Relaxed structures: Cmcm BaPd(010) on Pm-3m Pd3Sn(100)

4 cells of BaPd(010) on 5 of Pd3Sn(100), with [001] along [012]; the film is strained by +1.6% and −3.2% in the plane and +1.5% along its normal. The learned potential PET-MAD placed the film on the substrate, for up to three pairs of terminations. DFT then relaxed up to 6 Å on each side of the interface, with the rest of the substrate held and the rest of the film rigid, and the same atoms of each slab alone.

The interface (16 Ba, 61 Pd and 15 Sn atoms), relaxed in r2SCAN+rVV10:
92
Lattice="3.9931 7.9861 0 -7.9861 3.9931 0 0 0 34.56" pbc="T T F"
Sn -0.001 0.001 6.646
Pd -1.996 1.998 6.614
Sn -3.995 3.994 6.646
Sn -0.001 3.994 6.646
Pd -5.989 5.991 6.614
Pd -1.996 5.991 6.614
Pd 1.997 5.991 6.614
Sn -3.995 7.987 6.646
Sn -0.001 7.987 6.646
Pd -1.996 9.984 6.614
Pd -3.994 1.998 8.575
Pd -0.001 1.998 8.575
Pd -5.989 3.995 8.576
Pd -1.996 3.995 8.576
Pd 1.997 3.995 8.576
Pd -3.994 5.991 8.575
Pd -0.001 5.991 8.575
Pd -1.996 7.988 8.576
Pd 1.997 7.988 8.576
Pd -3.994 9.984 8.575
Pd -1.999 1.996 10.564
Sn -3.994 3.992 10.599
Sn -0.001 3.992 10.599
Pd -5.992 5.99 10.564
Pd -1.999 5.99 10.564
Pd 1.994 5.99 10.564
Sn -3.994 7.985 10.599
Sn -0.001 7.985 10.599
Sn 3.992 7.985 10.599
Pd -1.999 9.983 10.564
Pd -3.99 2.004 12.522
Pd -4.001 5.977 12.528
Pd -1.995 7.983 12.529
Pd 1.989 7.977 12.523
Pd -0.007 1.994 12.569
Pd -6.004 3.988 12.555
Pd -1.996 3.99 12.583
Pd -0.008 5.988 12.565
Pd -5.983 7.984 12.561
Pd -3.99 9.975 12.565
Pd -2.087 1.901 14.529
Sn 0.029 3.978 14.499
Pd -5.934 5.937 14.547
Pd -2.073 6.059 14.522
Pd 2.013 6.053 14.53
Pd -1.937 9.941 14.478
Sn -0.023 0.043 14.573
Sn -3.973 3.996 14.593
Sn -0.016 7.942 14.634
Sn -4.043 7.966 14.589
Pd -0.085 2.026 16.43
Pd -5.918 3.917 16.449
Pd -1.958 4.02 16.356
Pd 0.017 5.911 16.431
Pd -3.937 10.052 16.378
Pd 1.946 3.931 16.467
Pd -2.121 8.015 16.516
Pd -0.039 9.882 16.548
Pd -3.998 6.011 16.719
Pd 2.004 7.989 16.714
Pd -0.082 4.022 18.555
Pd -2.09 10 18.598
Ba -3.211 3.538 18.846
Ba -6.691 5.245 18.849
Ba -5.159 9.44 18.842
Ba -0.602 7.3 18.863
Pd -3.737 6.668 19.444
Pd 2.228 8.66 19.437
Pd -0.745 2.737 20.994
Pd -2.706 8.706 21.023
Pd -4.674 4.857 21.436
Pd 1.348 6.855 21.443
Ba -1.703 5.621 21.959
Ba -5.834 7.663 21.985
Ba 0.192 9.676 21.994
Ba -3.704 11.59 21.982
Ba -0.765 2.652 24.656
Ba -4.758 4.649 24.656
Ba 1.231 6.646 24.656
Ba -2.762 8.642 24.656
Pd -1.761 5.65 25.483
Pd -5.754 7.647 25.483
Pd 0.236 9.643 25.483
Pd -3.757 11.64 25.483
Pd -2.761 3.652 27.049
Pd -6.754 5.649 27.049
Pd -0.765 7.645 27.049
Pd -4.758 9.642 27.049
Ba 0.236 4.652 28.026
Ba -3.757 6.648 28.026
Ba 2.232 8.645 28.026
Ba -1.761 10.641 28.026

The strained slab of Cmcm BaPd(010) alone (16 Ba and 16 Pd atoms), relaxed in r2SCAN+rVV10:
32
Lattice="3.9931 7.9861 0 -7.9861 3.9931 0 0 0 22.4" pbc="T T F"
Ba -2.795 3.602 6.528
Ba -6.788 5.598 6.528
Ba -0.798 7.595 6.528
Ba -4.791 9.591 6.528
Pd 0.198 4.599 7.503
Pd -3.795 6.596 7.503
Pd 2.195 8.592 7.503
Pd -1.799 10.589 7.503
Pd -0.8 2.602 9.067
Pd -4.793 4.599 9.067
Pd 1.196 6.595 9.067
Pd -2.797 8.592 9.067
Ba -1.798 5.597 9.899
Ba -5.791 7.593 9.899
Ba 0.199 9.59 9.899
Ba -3.794 11.586 9.899
Ba -0.801 2.6 12.501
Ba -4.794 4.597 12.501
Ba 1.196 6.593 12.501
Ba -2.797 8.59 12.501
Pd -1.797 5.598 13.328
Pd -5.79 7.594 13.328
Pd 0.2 9.591 13.328
Pd -3.793 11.587 13.328
Pd -2.797 3.6 14.895
Pd -6.79 5.596 14.895
Pd -0.8 7.593 14.895
Pd -4.793 9.589 14.895
Ba 0.2 4.599 15.872
Ba -3.793 6.596 15.872
Ba 2.196 8.592 15.872
Ba -1.797 10.589 15.872

The interface (16 Ba, 61 Pd and 15 Sn atoms), relaxed in r2SCAN+rVV10:
92
Lattice="3.9931 7.9861 0 -7.9861 3.9931 0 0 0 35.84" pbc="T T F"
Pd 0 1.994 6.948
Pd -5.991 3.993 6.949
Pd -1.998 3.993 6.949
Pd 1.996 3.993 6.949
Pd -3.993 5.987 6.948
Pd 0 5.987 6.948
Pd -1.997 7.986 6.949
Pd 1.996 7.986 6.949
Pd -3.993 9.98 6.948
Pd 0 9.98 6.948
Sn -0.001 0 8.794
Sn -3.994 3.993 8.794
Sn -0.001 3.993 8.794
Sn -3.994 7.986 8.794
Sn -0.001 7.986 8.794
Pd -1.996 1.996 8.87
Pd -5.989 5.99 8.87
Pd -1.996 5.99 8.87
Pd 1.997 5.99 8.87
Pd -1.996 9.983 8.87
Pd -3.993 1.997 10.828
Pd 0 1.997 10.828
Pd -5.991 3.993 10.828
Pd -1.998 3.993 10.828
Pd 1.995 3.993 10.828
Pd -3.993 5.99 10.828
Pd 0 5.99 10.828
Pd -1.998 7.986 10.828
Pd 1.995 7.986 10.828
Pd -3.993 9.983 10.828
Pd -1.978 2.013 12.835
Sn -4.003 3.979 12.773
Sn 0.007 4.007 12.774
Pd -2.015 5.972 12.836
Pd 2.005 5.97 12.837
Sn -3.979 7.978 12.772
Sn -0.001 7.985 12.783
Sn 3.977 7.993 12.771
Pd -2.007 10.001 12.836
Pd -5.99 5.99 12.859
Pd 0.016 1.961 14.846
Pd -5.957 4.006 14.848
Pd -1.999 3.992 14.785
Pd -4.012 6.024 14.847
Pd 0.013 6.009 14.79
Pd -1.98 7.971 14.775
Pd 1.978 7.999 14.775
Pd -3.993 9.982 14.776
Pd -0.015 9.962 14.785
Pd 1.962 3.979 14.851
Sn -0.069 3.916 16.656
Sn -3.93 4.067 16.658
Sn -4.068 8.056 16.661
Sn -3.92 11.909 16.66
Pd -2.112 1.921 16.754
Pd -1.889 6.062 16.755
Pd 1.937 6.116 16.758
Pd -1.933 9.855 16.754
Pd -5.991 5.987 17.205
Sn -0.003 7.98 17.529
Ba -1.068 1.236 19.593
Ba -5.244 2.917 19.591
Ba 1.228 5.049 19.596
Ba -2.944 6.733 19.594
Pd -5.999 5.979 20.176
Pd -0.009 7.977 20.28
Pd -4.004 9.969 20.937
Pd -2.005 3.985 20.953
Pd -3.144 1.849 22.128
Pd -6.965 4.19 22.098
Pd -0.868 6.12 22.13
Pd -5.036 7.765 22.101
Ba 0.017 2.996 22.986
Ba -4.032 4.967 22.984
Ba 1.996 6.997 22.995
Ba -2.016 8.955 22.996
Ba -3.006 1.985 25.573
Ba -6.999 3.981 25.573
Ba -1.009 5.978 25.573
Ba -5.002 7.974 25.573
Pd -0.009 2.986 26.4
Pd -4.002 4.982 26.4
Pd 1.988 6.979 26.4
Pd -2.005 8.976 26.4
Pd -1.009 0.988 27.967
Pd -5.002 2.985 27.967
Pd 0.988 4.981 27.967
Pd -3.005 6.978 27.967
Ba -2.005 3.984 28.944
Ba -5.998 5.98 28.944
Ba -0.008 7.977 28.944
Ba -4.002 9.973 28.944
